Relaxed point defects in MnNi4 (I4/m)

Each is one defect in a periodic cell, named by the atoms that it adds and removes. Nearby atoms may have rearranged, and its site needn't be the most stable one. Unless it was free, the lattice is the bulk crystal's, which may come from another functional.

One interstitial Be atom (BeMn15Ni60, net moment 95.1 μB), relaxed in r2SCAN with the lattice free:
76
Lattice="-2.8 -8.4423 5.3468 8.4116 -2.818 5.3468 -8.4116 2.818 5.3467" pbc="T T T"
Ni 0.548 -1.713 1.784
Ni -1.709 -0.564 1.796
Ni -2.231 -4.458 3.57
Ni 1.105 -3.361 3.57
Ni -1.082 -2.258 3.57
Ni 4.346 -2.253 3.57
Ni -3.347 -1.117 3.57
Ni 2.217 -1.079 3.57
Ni 1.705 -5.088 5.349
Ni -0.526 -3.937 5.325
Ni 5.093 -3.91 5.313
Ni -1.709 -0.564 5.345
Ni -3.917 0.534 5.338
Ni -6.167 1.719 5.348
Ni -1.707 -6.17 5.373
Ni -3.902 -5.062 5.363
Mn -2.808 -2.81 5.359
Mn 2.798 -2.824 5.374
Ni -5.058 -1.729 5.359
Ni 0.548 -1.713 5.357
Ni -1.061 -2.36 7.046
Ni -1.124 -7.896 7.114
Ni -3.354 -6.733 7.138
Ni 2.242 -6.732 7.133
Mn -0.002 -5.631 7.147
Mn 5.604 -5.628 7.129
Ni -2.266 -4.558 7.121
Ni 3.353 -4.547 7.128
Ni -4.531 -3.357 7.121
Ni 1.113 -3.393 7.126
Ni -6.706 -2.27 7.138
Ni 4.494 -2.284 7.15
Ni 2.244 -1.099 7.139
Mn -5.613 -0.006 7.114
Mn -5.638 -5.593 7.169
Ni -3.319 -1.092 7.174
Mn -0.068 -0.007 7.195
Mn -2.81 -8.435 8.917
Mn 2.775 -8.406 8.917
Ni -5.078 -7.366 8.917
Ni 0.512 -7.356 8.917
Ni -7.339 -6.181 8.917
Ni -1.718 -6.175 8.917
Ni 3.896 -6.18 8.917
Ni -3.925 -5.137 8.917
Ni 1.715 -5.094 8.917
Ni -6.163 -3.893 8.917
Ni -0.559 -3.901 8.917
Mn -2.908 -2.965 8.917
Mn 2.827 -2.85 8.917
Mn -8.422 -2.828 8.917
Ni 0.648 -1.776 8.917
Ni -5.068 -1.711 8.917
Ni -1.569 -1.128 8.917
Mn -0.068 -0.007 10.64
Ni 1.062 -8.981 10.714
Ni -1.124 -7.896 10.72
Ni -3.354 -6.733 10.697
Ni 2.242 -6.732 10.701
Mn -5.638 -5.593 10.665
Mn -0.002 -5.631 10.688
Ni -2.266 -4.558 10.713
Ni -7.885 -4.525 10.697
Ni -4.531 -3.357 10.713
Ni 1.113 -3.393 10.708
Ni -1.061 -2.36 10.788
Ni 3.314 -10.086 10.863
Ni -5.098 -7.268 12.318
Ni 0.527 -7.343 12.484
Ni -7.35 -6.163 12.467
Ni -1.707 -6.17 12.462
Ni -3.902 -5.062 12.471
Ni -0.526 -3.937 12.509
Ni -1.096 -7.91 14.264
Be -4.852 -7.737 14.264
Ni -3.213 -6.593 14.264
